Relaxed point defects in BP (P63mc)

Each is one defect in a periodic cell, named by the atoms that it adds and removes. Nearby atoms may have rearranged, and its site needn't be the most stable one. Unless it was free, the lattice is the bulk crystal's, which may come from another functional.

One B vacancy (B35P36, charge -3), loosely relaxed in r2SCAN+rVV10:
71
Lattice="9.5852 0 0 4.7926 8.301 0 0 0 10.5157" pbc="T T T"
B 4.795 2.772 0.001
P 9.581 0.005 1.857
P 7.997 2.756 1.949
P 6.383 5.551 1.947
P 4.795 2.769 1.959
P 11.175 2.759 1.952
P 9.582 5.532 1.955
P 12.781 5.549 1.951
P 7.977 8.299 1.95
P 11.19 8.294 1.953
B 3.198 1.849 2.615
B 6.396 1.845 2.615
B 9.589 1.821 2.621
B 4.794 4.621 2.614
B 7.979 4.611 2.608
B 11.19 4.613 2.611
B 6.368 7.401 2.615
B 9.584 7.386 2.611
B 12.803 7.397 2.619
P 3.195 1.849 4.603
P 6.395 1.847 4.605
P 9.588 1.849 4.601
P 4.793 4.62 4.603
P 7.985 4.616 4.597
P 11.186 4.617 4.598
P 6.391 7.387 4.597
P 9.585 7.385 4.598
P 12.785 7.385 4.6
B 3.195 0 5.27
B 9.585 0.004 5.274
B 4.792 2.77 5.27
B 7.989 2.771 5.274
B 11.179 2.773 5.273
B 6.391 5.54 5.27
B 9.582 5.536 5.263
B 12.774 5.54 5.272
B 11.181 8.299 5.273
P 3.194 0.006 7.228
P 6.396 0.004 7.233
P 7.984 2.75 7.234
P 1.605 2.753 7.232
P 4.796 2.764 7.236
P 3.203 5.53 7.229
P 6.38 5.531 7.227
P 9.583 5.528 7.227
P 4.795 8.295 7.222
B 1.607 0.92 7.895
B 4.794 0.915 7.892
B 7.978 0.915 7.902
B 3.19 3.684 7.891
B 6.394 3.685 7.89
B 9.583 3.676 7.882
B 4.788 6.441 7.893
B 7.98 6.454 7.88
B 11.18 6.451 7.882
P 1.559 0.899 9.879
P 4.797 0.912 9.875
P 8.043 0.868 9.891
P 3.184 3.7 9.875
P 6.4 3.695 9.874
P 9.581 3.667 9.872
P 4.777 6.534 9.877
P 7.968 6.463 9.869
P 11.182 6.456 9.871
B 3.192 0.026 10.501
B 6.395 0.022 10.503
B 7.974 2.732 10.5
B 1.615 2.755 10.503
B 3.22 5.537 10.503
B 6.35 5.546 10.496
B 9.576 5.531 10.508

One B vacancy (B35P36, charge -2, atomic moments summing to 0.6 μB), relaxed in r2SCAN+rVV10:
71
Lattice="9.5852 0 0 4.7926 8.301 0 0 0 10.5157" pbc="T T T"
B 6.418 0.013 0.001
B 11.167 2.748 0
B 4.79 2.768 0.006
B 7.956 8.298 0.003
P 9.576 0.004 1.901
P 4.79 2.766 1.963
P 7.994 2.76 1.957
P 11.169 2.755 1.962
P 6.385 5.545 1.953
P 9.583 5.533 1.957
P 12.784 5.545 1.957
P 7.97 8.294 1.963
P 11.193 8.297 1.961
B 3.193 1.845 2.616
B 6.393 1.847 2.617
B 9.583 1.826 2.634
B 4.795 4.617 2.616
B 7.984 4.613 2.61
B 11.189 4.612 2.609
B 6.367 7.392 2.627
B 9.586 7.386 2.61
B 12.799 7.391 2.63
P 3.193 1.847 4.604
P 6.394 1.848 4.605
P 9.584 1.85 4.609
P 4.795 4.619 4.604
P 7.989 4.617 4.596
P 11.185 4.616 4.596
P 6.39 7.382 4.605
P 9.586 7.385 4.598
P 12.781 7.381 4.608
B 6.387 0 5.273
B 9.582 0.002 5.272
B 4.79 2.769 5.265
B 7.987 2.775 5.271
B 11.178 2.773 5.269
B 6.394 5.535 5.268
B 9.584 5.538 5.26
B 12.775 5.535 5.271
B 7.987 8.299 5.268
P 6.395 0.005 7.231
P 1.599 2.763 7.224
P 4.794 2.764 7.229
P 7.983 2.761 7.225
P 3.204 5.529 7.227
P 6.386 5.527 7.221
P 9.588 5.533 7.222
P 4.788 8.291 7.217
P 7.989 8.299 7.224
B 1.6 0.922 7.873
B 4.792 0.917 7.888
B 7.98 0.929 7.889
B 3.191 3.683 7.888
B 6.389 3.683 7.888
B 9.581 3.685 7.879
B 4.798 6.434 7.884
B 7.984 6.45 7.879
B 11.186 6.454 7.88
P 1.564 0.912 9.835
P 4.791 0.918 9.868
P 8.042 0.93 9.865
P 3.187 3.69 9.869
P 6.393 3.691 9.87
P 9.574 3.687 9.866
P 7.976 6.448 9.866
P 4.819 6.499 9.858
P 11.195 6.462 9.866
B 7.969 2.76 10.508
B 3.22 5.545 10.512
B 6.367 5.526 10.504
B 9.59 5.541 10.513

One interstitial P atom (B36P37, charge +1), loosely relaxed in r2SCAN+rVV10:
73
Lattice="9.5852 0 0 4.7926 8.301 0 0 0 10.5157" pbc="T T T"
B 0.037 0.003 0.029
B 4.777 2.777 0.003
B 11.169 2.779 0.001
B 9.583 5.541 0.01
B 12.773 5.548 0.004
P 3.307 0.005 1.914
P 6.391 0.019 1.949
P 7.92 2.8 1.937
P 6.37 5.463 1.916
P 9.431 0.072 2.017
P 4.764 2.776 1.959
P 11.154 2.776 1.958
P 9.58 5.536 1.967
P 12.761 5.539 1.958
B 3.171 1.843 2.617
B 6.36 1.864 2.623
B 9.491 1.959 2.632
B 4.766 4.621 2.622
B 7.974 4.605 2.618
B 11.176 4.617 2.623
B 6.76 7.163 2.641
B 9.646 7.385 2.619
B 12.717 7.374 2.635
P 1.101 0.246 3.813
P 6.994 6.957 4.496
P 3.146 1.841 4.594
P 6.343 1.871 4.61
P 4.76 4.617 4.598
P 7.975 4.592 4.616
P 11.184 4.632 4.607
P 9.679 7.402 4.608
P 12.726 7.406 4.595
P 9.424 2.029 4.657
B 9.386 0.158 5.215
B 6.408 0.028 5.279
B 4.74 2.775 5.264
B 7.871 2.83 5.321
B 11.133 2.801 5.278
B 6.357 5.422 5.321
B 9.588 5.545 5.268
B 12.772 5.563 5.268
B 8.127 8.3 5.295
P 0.021 0.011 7.171
P 6.401 0.009 7.229
P 4.772 2.776 7.217
P 11.169 2.782 7.228
P 9.587 5.539 7.223
P 12.776 5.547 7.223
P 8.007 8.295 7.234
P 7.96 2.785 7.252
P 6.383 5.525 7.251
B 1.604 0.925 7.857
B 4.801 0.933 7.873
B 8.003 0.923 7.872
B 3.18 3.699 7.877
B 6.36 3.686 7.895
B 9.568 3.697 7.883
B 7.986 6.449 7.877
B 4.786 6.473 7.864
B 11.178 6.464 7.879
P 4.806 0.936 9.845
P 1.612 0.929 9.859
P 8.001 0.926 9.872
P 3.18 3.7 9.861
P 6.367 3.685 9.853
P 9.57 3.698 9.862
P 4.787 6.466 9.865
P 7.988 6.452 9.856
P 11.175 6.464 9.862
B 3.222 0.004 10.49
B 6.398 0.013 10.513
B 7.97 2.782 10.508
B 6.385 5.53 10.494

One interstitial P atom (B36P37, charge +3), loosely relaxed in r2SCAN+rVV10:
73
Lattice="9.5852 0 0 4.7926 8.301 0 0 0 10.5157" pbc="T T T"
B 9.591 5.538 0.005
B 12.778 5.539 0.008
B 11.187 8.298 0.009
P 4.84 2.79 1.944
P 7.944 2.784 1.946
P 11.19 2.88 1.896
P 6.388 5.481 1.937
P 8.092 8.244 1.901
P 14.294 8.242 1.898
P 6.399 0 1.962
P 3.202 5.534 1.96
P 9.585 5.53 1.957
B 6.395 1.835 2.641
B 3.243 1.866 2.63
B 9.536 1.879 2.625
B 4.787 4.615 2.639
B 8.001 4.616 2.639
B 6.404 7.327 2.619
B 11.192 4.661 2.657
B 9.635 7.36 2.652
B 12.753 7.361 2.652
P 1.58 0.924 3.255
P 6.392 1.843 4.621
P 4.795 4.615 4.619
P 7.997 4.618 4.619
P 11.19 4.634 4.626
P 9.609 7.375 4.622
P 12.773 7.374 4.621
P 3.25 1.876 4.682
P 9.54 1.883 4.693
P 6.399 7.319 4.683
B 6.395 0.003 5.281
B 4.839 2.792 5.297
B 7.937 2.793 5.3
B 11.188 2.8 5.289
B 3.202 5.536 5.28
B 6.387 5.486 5.294
B 9.585 5.536 5.281
B 8.016 8.287 5.289
B 14.357 8.29 5.287
P 1.603 2.77 7.246
P 4.803 2.768 7.247
P 7.986 2.767 7.247
P 3.198 5.535 7.232
P 6.394 5.527 7.246
P 9.592 5.534 7.232
P 4.796 8.297 7.246
P 7.999 8.297 7.247
P 11.188 8.295 7.234
B 1.602 0.918 7.875
B 4.801 0.919 7.881
B 7.985 0.918 7.878
B 3.2 3.691 7.876
B 6.392 3.688 7.893
B 9.583 3.69 7.876
B 4.792 6.449 7.879
B 7.991 6.447 7.879
B 11.184 6.451 7.883
P 1.601 0.922 9.855
P 4.805 0.923 9.86
P 7.979 0.923 9.859
P 3.205 3.698 9.856
P 6.392 3.685 9.862
P 9.576 3.697 9.854
P 4.79 6.445 9.86
P 7.99 6.443 9.857
P 11.183 6.455 9.863
B 0.006 0.002 10.48
B 3.2 -0.001 10.483
B 1.6 2.773 10.478
B 4.795 2.768 10.513
B 7.99 2.767 10.514
B 6.391 5.535 10.512

One interstitial P atom (B36P37, charge -1), loosely relaxed in r2SCAN+rVV10:
73
Lattice="9.5852 0 0 4.7926 8.301 0 0 0 10.5157" pbc="T T T"
B 7.981 2.763 0.019
B 3.193 5.517 0.026
B 6.398 5.53 0.012
B 9.583 5.528 0.045
B 4.783 8.286 0.049
B 7.992 8.29 0.018
B 11.18 8.289 0.019
P 4.91 2.803 1.8
P 1.62 2.751 1.929
P 3.23 0.007 1.97
P 8.012 2.755 1.972
P 3.205 5.507 1.993
P 6.422 5.548 1.965
P 9.598 5.519 1.999
P 4.802 8.287 2.013
P 11.192 8.284 1.98
B 3.349 1.909 2.342
B 6.422 1.841 2.602
B 4.84 4.62 2.612
B 7.999 4.604 2.637
B 9.595 7.373 2.649
B 12.785 7.358 2.644
B 9.608 1.838 2.659
B 11.193 4.575 2.65
B 6.422 7.388 2.661
P 3.525 2.694 4.046
P 6.383 1.837 4.587
P 9.43 1.821 4.646
P 11.187 4.514 4.635
P 7.978 4.598 4.623
P 4.866 4.652 4.617
P 6.344 7.303 4.639
P 12.726 7.332 4.624
P 9.54 7.374 4.633
P 2.272 1.319 4.695
B 4.931 2.83 5.249
B 7.902 2.743 5.268
B 3.191 5.483 5.273
B 6.397 5.527 5.287
B 9.578 5.51 5.28
B 11.138 8.291 5.268
B 14.301 8.25 5.293
B 7.917 8.128 5.403
B 10.868 2.75 5.466
P 4.746 2.737 7.186
P 7.946 2.747 7.221
P 6.377 5.515 7.23
P 9.559 5.511 7.238
P 12.76 5.504 7.227
P 11.157 8.28 7.226
P 14.339 8.268 7.247
P 11.085 2.748 7.329
P 7.955 8.242 7.297
B 1.555 0.882 7.928
B 4.762 0.891 7.871
B 7.954 0.902 7.895
B 3.147 3.66 7.867
B 6.358 3.668 7.851
B 9.516 3.685 7.94
B 4.768 6.422 7.898
B 7.968 6.413 7.934
B 11.158 6.43 7.886
P 3.196 3.677 9.849
P 6.419 3.699 9.808
P 1.579 0.898 9.897
P 4.797 0.917 9.852
P 7.981 0.91 9.882
P 9.559 3.69 9.892
P 4.786 6.441 9.884
P 7.989 6.441 9.89
P 11.176 6.439 9.877
B 4.853 2.794 10.415
B 11.166 2.764 10.507

One interstitial P atom (B36P37, charge +2, atomic moments summing to 0.5 μB), loosely relaxed in r2SCAN+rVV10:
73
Lattice="9.5852 0 0 4.7926 8.301 0 0 0 10.5157" pbc="T T T"
B 4.799 2.771 0.004
B 7.987 2.768 0.006
B 6.391 5.534 0.003
B 9.588 5.537 0.01
B 12.781 5.539 0.012
B 11.186 8.3 0.013
P 11.192 2.887 1.895
P 6.388 5.482 1.947
P 8.098 8.249 1.902
P 14.283 8.242 1.904
P 4.846 2.793 1.952
P 7.943 2.782 1.955
P 3.201 5.536 1.964
P 9.586 5.531 1.963
P 11.191 8.298 1.965
B 6.396 1.837 2.64
B 3.25 1.875 2.61
B 9.543 1.886 2.611
B 4.791 4.617 2.64
B 7.999 4.616 2.64
B 11.196 4.661 2.642
B 6.407 7.322 2.615
B 9.637 7.364 2.643
B 12.746 7.358 2.642
P 1.587 0.919 3.19
P 6.393 1.846 4.623
P 4.797 4.614 4.622
P 7.992 4.615 4.622
P 11.19 4.628 4.621
P 9.604 7.377 4.62
P 12.773 7.376 4.62
P 3.241 1.87 4.67
P 9.548 1.873 4.68
P 6.396 7.327 4.675
B 6.392 0.002 5.28
B 4.832 2.788 5.295
B 7.95 2.784 5.298
B 11.186 2.793 5.29
B 3.199 5.536 5.279
B 6.386 5.498 5.295
B 9.586 5.535 5.278
B 8.012 8.289 5.292
B 14.358 8.288 5.291
P 1.602 2.77 7.246
P 4.804 2.768 7.245
P 7.985 2.766 7.245
P 3.197 5.533 7.232
P 6.393 5.525 7.244
P 9.591 5.532 7.232
P 4.793 8.296 7.246
P 7.999 8.296 7.246
P 11.188 8.296 7.233
B 1.6 0.918 7.883
B 4.8 0.92 7.884
B 7.984 0.919 7.883
B 3.201 3.689 7.881
B 6.392 3.687 7.897
B 9.581 3.688 7.881
B 4.792 6.447 7.883
B 7.989 6.446 7.882
B 11.183 6.451 7.887
P 1.6 0.923 9.869
P 4.804 0.924 9.863
P 7.978 0.923 9.862
P 3.206 3.697 9.859
P 6.393 3.688 9.865
P 9.575 3.696 9.859
P 4.789 6.445 9.861
P 7.99 6.445 9.86
P 11.182 6.455 9.868
B 3.205 0 10.489
B 11.187 2.78 10.484
B 4.792 8.3 10.49

One interstitial B atom (B37P36, charge +2, atomic moments summing to 0.5 μB), loosely relaxed in r2SCAN+rVV10:
73
Lattice="9.5852 0 0 4.7926 8.301 0 0 0 10.5157" pbc="T T T"
B 4.803 2.774 0.006
B 8.006 2.766 0.008
B 9.589 5.538 0.008
B 6.397 5.551 0.009
P 3.215 0.022 1.948
P 1.632 2.77 1.949
P 3.178 5.504 1.95
P 14.259 8.227 1.928
P 7.979 2.749 1.97
P 4.808 2.772 1.96
P 6.374 5.527 1.969
P 9.582 5.529 1.961
P 11.151 8.295 1.95
B 6.394 1.833 2.624
B 3.219 1.856 2.62
B 9.637 1.862 2.641
B 4.785 4.616 2.624
B 7.993 4.612 2.626
B 11.176 4.605 2.622
B 12.697 7.33 2.618
B 6.429 7.408 2.634
B 9.576 7.374 2.621
B 0.663 0.382 3.616
P 6.381 1.839 4.604
P 3.207 1.854 4.606
P 4.781 4.609 4.604
P 8 4.622 4.603
P 11.188 4.628 4.606
P 9.601 7.38 4.606
P 12.733 7.353 4.595
P 9.605 1.963 4.662
P 6.504 7.343 4.656
B 14.344 8.288 5.21
B 3.244 0.02 5.29
B 6.384 0.002 5.274
B 1.635 2.8 5.291
B 4.798 2.771 5.272
B 7.938 2.776 5.285
B 3.194 5.529 5.276
B 6.37 5.494 5.284
B 9.59 5.54 5.275
P 0.027 0.013 7.211
P 3.222 0.004 7.241
P 1.615 2.784 7.241
P 4.803 2.77 7.228
P 7.998 2.772 7.239
P 3.199 5.538 7.228
P 6.401 5.537 7.241
P 9.595 5.537 7.23
P 11.191 8.297 7.226
B 1.619 0.931 7.865
B 4.809 0.929 7.884
B 7.997 0.919 7.858
B 3.211 3.695 7.883
B 6.396 3.69 7.885
B 9.592 3.693 7.882
B 4.797 6.463 7.861
B 7.997 6.458 7.883
B 11.187 6.456 7.881
P 1.62 0.936 9.855
P 4.802 0.929 9.861
P 7.988 0.925 9.857
P 3.206 3.695 9.86
P 6.397 3.693 9.876
P 9.592 3.695 9.865
P 4.794 6.456 9.859
P 7.995 6.46 9.866
P 11.181 6.455 9.861
B 0.024 0.017 10.477
B 3.208 0.006 10.512
B 6.393 0 10.513
B 1.608 2.779 10.512
B 12.78 5.539 10.514

P in place of one B atom (B35P37, charge +2), loosely relaxed in r2SCAN+rVV10:
72
Lattice="9.5852 0 0 4.7926 8.301 0 0 0 10.5157" pbc="T T T"
B 3.2 0.001 0.003
B 6.387 0.003 0.004
B 4.791 2.766 0.002
B 6.392 5.54 0.001
B 9.585 5.545 0.004
B 12.775 5.539 0.004
P 1.733 2.846 1.905
P 7.847 2.861 1.904
P 4.802 8.127 1.906
P 6.392 0.001 1.955
P 4.791 2.77 1.959
P 3.199 5.527 1.96
P 6.384 5.528 1.958
P 9.589 5.547 1.956
P 8 8.297 1.955
B 3.222 1.834 2.632
B 6.369 1.841 2.632
P 9.58 1.839 2.634
B 4.795 4.611 2.629
B 7.995 4.649 2.637
B 11.185 4.642 2.634
B 6.426 7.365 2.637
B 9.596 7.387 2.628
B 12.765 7.362 2.633
P 3.203 1.846 4.614
P 6.386 1.848 4.615
P 4.794 4.615 4.61
P 7.991 4.627 4.618
P 11.185 4.624 4.615
P 6.402 7.378 4.618
P 9.591 7.385 4.609
P 12.779 7.378 4.616
P 9.586 1.848 4.797
B 3.199 0.001 5.268
B 6.39 0.003 5.268
B 1.623 2.785 5.288
B 4.791 2.773 5.268
B 7.959 2.788 5.289
B 3.198 5.533 5.269
B 6.385 5.534 5.27
B 9.586 5.542 5.269
B 4.794 8.27 5.29
P 6.391 0 7.225
P 1.605 2.77 7.246
P 4.793 2.763 7.222
P 7.982 2.772 7.246
P 6.393 5.535 7.223
P 9.587 5.538 7.225
P 12.778 5.534 7.224
P 4.795 8.29 7.248
P 7.992 8.299 7.225
B 1.6 0.917 7.878
B 4.791 0.919 7.876
B 7.984 0.919 7.878
B 3.2 3.691 7.873
B 6.378 3.692 7.871
B 9.583 3.693 7.877
B 4.79 6.442 7.874
B 7.986 6.454 7.876
B 11.181 6.456 7.876
P 3.203 3.696 9.85
P 6.373 3.697 9.847
P 4.788 6.441 9.85
P 1.605 0.917 9.859
P 4.79 0.921 9.858
P 7.977 0.919 9.86
P 9.582 3.704 9.857
P 7.986 6.458 9.857
P 11.179 6.459 9.858
B 7.982 2.777 10.484
B 11.184 2.773 10.486
B 4.794 8.297 10.487

P in place of one B atom (B35P37, charge +1, atomic moments summing to 0.3 μB), loosely relaxed in r2SCAN+rVV10:
72
Lattice="9.5852 0 0 4.7926 8.301 0 0 0 10.5157" pbc="T T T"
B 4.79 2.769 0.005
B 6.389 5.539 0.004
B 9.585 5.534 0.01
B 12.777 5.537 0.007
B 7.994 8.3 0.008
B 11.177 8.3 0.008
P 1.814 2.849 1.91
P 7.789 2.844 1.914
P 4.796 8.163 1.914
P 4.79 2.764 1.964
P 3.198 5.533 1.965
P 6.382 5.534 1.962
P 9.59 5.521 1.964
P 8.004 8.296 1.962
P 11.177 8.298 1.962
B 3.246 1.831 2.633
B 6.351 1.84 2.63
P 9.563 1.89 2.592
B 4.794 4.612 2.625
B 7.983 4.637 2.631
B 11.199 4.635 2.63
B 6.416 7.377 2.632
B 9.593 7.369 2.624
B 12.773 7.375 2.629
P 3.208 1.848 4.608
P 6.385 1.853 4.607
P 4.795 4.616 4.607
P 7.988 4.626 4.613
P 11.189 4.622 4.61
P 6.398 7.386 4.614
P 9.592 7.383 4.607
P 12.784 7.386 4.609
P 9.584 1.857 4.751
B 3.201 0.003 5.267
B 6.391 0.006 5.265
B 1.624 2.78 5.277
B 4.792 2.771 5.267
B 7.96 2.784 5.28
B 3.198 5.538 5.266
B 6.385 5.538 5.267
B 9.587 5.537 5.268
B 4.794 8.286 5.285
P 1.605 2.768 7.24
P 4.792 2.764 7.221
P 7.982 2.77 7.24
P 3.194 5.533 7.222
P 6.392 5.534 7.222
P 9.587 5.532 7.227
P 4.795 8.294 7.245
P 7.992 8.297 7.226
P 11.182 8.298 7.224
B 1.6 0.916 7.883
B 4.791 0.919 7.879
B 7.982 0.918 7.881
B 3.201 3.689 7.874
B 6.378 3.689 7.873
B 9.583 3.685 7.885
B 4.789 6.444 7.876
B 7.985 6.45 7.88
B 11.181 6.451 7.88
P 6.372 3.695 9.85
P 1.605 0.917 9.868
P 4.791 0.921 9.864
P 7.975 0.919 9.867
P 3.202 3.694 9.852
P 9.582 3.688 9.874
P 4.787 6.444 9.852
P 7.985 6.452 9.865
P 11.179 6.454 9.864
B 0.001 0 10.494
B 1.613 2.774 10.498
B 7.971 2.777 10.495

B in place of one P atom (B77P75, charge -2), relaxed in r2SCAN+rVV10:
152
Lattice="-3.1951 -5.534 10.5157 -7.9877 -2.767 -10.5157 1.5975 -13.8351 0" pbc="T T T"
B -6.389 -16.601 -10.488
P -6.39 -16.563 -8.52
P -6.39 -11.076 -8.546
P -7.987 -8.3 -8.549
P -6.392 -5.522 -8.545
B -6.391 -9.228 -7.894
B -7.989 -6.455 -7.893
B -6.398 -3.681 -7.885
B -6.391 -14.756 -7.753
P -7.957 -17.491 -5.901
B -6.391 -14.76 -5.904
P -3.244 -14.749 -5.902
P -7.975 -12.038 -5.903
P -4.81 -12.039 -5.903
P -6.392 -9.235 -5.909
P -7.99 -6.453 -5.907
P -4.8 -6.454 -5.908
P -6.423 -3.656 -5.902
B -7.986 -19.351 -5.254
B -6.39 -16.461 -5.298
B -7.863 -13.909 -5.3
B -4.921 -13.911 -5.301
B -6.391 -11.08 -5.257
B -3.212 -11.083 -5.256
B -7.986 -8.302 -5.252
B -4.795 -8.302 -5.253
B -6.393 -5.516 -5.256
B -4.802 -2.763 -5.257
P -7.986 -19.361 -3.294
P -6.392 -16.585 -3.338
P -7.974 -13.843 -3.339
P -4.809 -13.844 -3.339
P -1.605 -13.835 -3.296
P -9.582 -11.074 -3.296
P -6.391 -11.077 -3.299
P -3.2 -11.074 -3.297
P -7.989 -8.301 -3.293
P -4.795 -8.302 -3.294
P -6.396 -5.525 -3.297
P -3.197 -5.532 -3.293
P -4.803 -2.761 -3.298
B -6.39 -18.427 -2.641
B -7.978 -15.673 -2.642
B -4.803 -15.674 -2.641
B -9.569 -12.922 -2.645
B -6.39 -12.923 -2.642
B -3.211 -12.922 -2.646
B -7.984 -10.148 -2.638
B -4.795 -10.148 -2.638
B -1.6 -10.148 -2.636
B -9.584 -7.373 -2.635
B -6.39 -7.373 -2.639
B -3.195 -7.378 -2.637
B -4.794 -4.606 -2.637
B -1.594 -4.612 -2.637
B -3.199 -1.846 -2.637
P -6.394 -18.446 -0.654
P -7.985 -15.68 -0.659
P -4.796 -15.68 -0.659
P -1.596 -15.68 -0.652
P -9.579 -12.913 -0.659
P -6.389 -12.916 -0.659
P -3.196 -12.916 -0.66
P -7.986 -10.146 -0.653
P -4.79 -10.149 -0.653
P -6.39 -7.377 -0.653
P -3.191 -7.381 -0.651
P 0.004 -7.381 -0.653
P -4.793 -4.612 -0.652
P -1.593 -4.611 -0.652
P -9.583 -18.45 -0.647
P 0.004 -12.913 -0.646
P -1.591 -10.153 -0.648
P -9.586 -7.376 -0.647
B -7.988 -19.37 0.027
B -9.582 -16.603 0.011
B -6.391 -16.604 0.011
B -3.198 -16.602 0.009
B -7.987 -13.838 0.008
B -4.793 -13.838 0.008
B -1.599 -13.836 0.011
B -9.585 -11.07 0.011
B -6.39 -11.072 0.008
B -3.194 -11.073 0.011
B 0.004 -11.071 0.028
B -7.988 -8.302 0.012
B -4.793 -8.304 0.008
B -1.595 -8.306 0.011
B -6.393 -5.533 0.011
B -3.194 -5.535 0.009
B 0.004 -5.535 0.008
B -1.596 -2.767 0.012
P -8.019 -19.386 1.993
P -6.398 -16.606 1.969
P -3.195 -16.6 1.967
P -7.989 -13.834 1.965
P -4.794 -13.835 1.965
P -1.59 -13.83 1.97
P -6.391 -11.066 1.966
P -3.187 -11.073 1.97
P 0.031 -11.087 1.994
P -7.995 -8.295 1.971
P -4.793 -8.301 1.967
P -1.59 -8.307 1.971
P -6.398 -5.536 1.97
P -3.194 -5.533 1.968
P -1.596 -2.756 1.971
B -6.4 -20.288 2.63
B -7.991 -17.533 2.629
B -4.796 -17.524 2.622
B -6.393 -14.759 2.623
B -3.194 -14.755 2.622
B 0.006 -14.75 2.631
B -7.992 -11.989 2.623
B -4.794 -11.991 2.622
B -1.59 -11.989 2.63
B -6.395 -9.221 2.622
B -3.195 -9.226 2.622
B 0.002 -9.234 2.629
B -4.796 -6.456 2.623
B -1.598 -6.46 2.622
B -3.194 -3.688 2.624
P -4.799 -17.529 4.607
P -1.595 -17.522 4.609
P -6.395 -14.767 4.607
P -3.191 -14.756 4.607
P -4.79 -11.991 4.607
P -1.552 -11.983 4.614
P -6.399 -9.221 4.607
P -3.192 -9.23 4.608
P -4.801 -6.458 4.608
P -1.597 -6.467 4.608
B -4.81 -19.378 5.26
B -3.197 -16.603 5.265
B -4.794 -13.839 5.263
B -1.589 -13.832 5.259
B -6.39 -11.068 5.264
B -3.178 -11.08 5.259
B -4.792 -8.305 5.264
B -1.582 -8.316 5.259
B -3.195 -5.536 5.265
P -3.194 -16.601 7.225
P -4.793 -13.837 7.222
P -1.59 -13.83 7.218
P -3.189 -11.068 7.219
P -4.794 -8.299 7.223
P -3.195 -5.533 7.225
B -3.198 -18.448 7.881
B -1.596 -15.674 7.882
B -3.191 -12.914 7.878
B -3.191 -7.381 7.88
P -3.191 -7.374 9.868
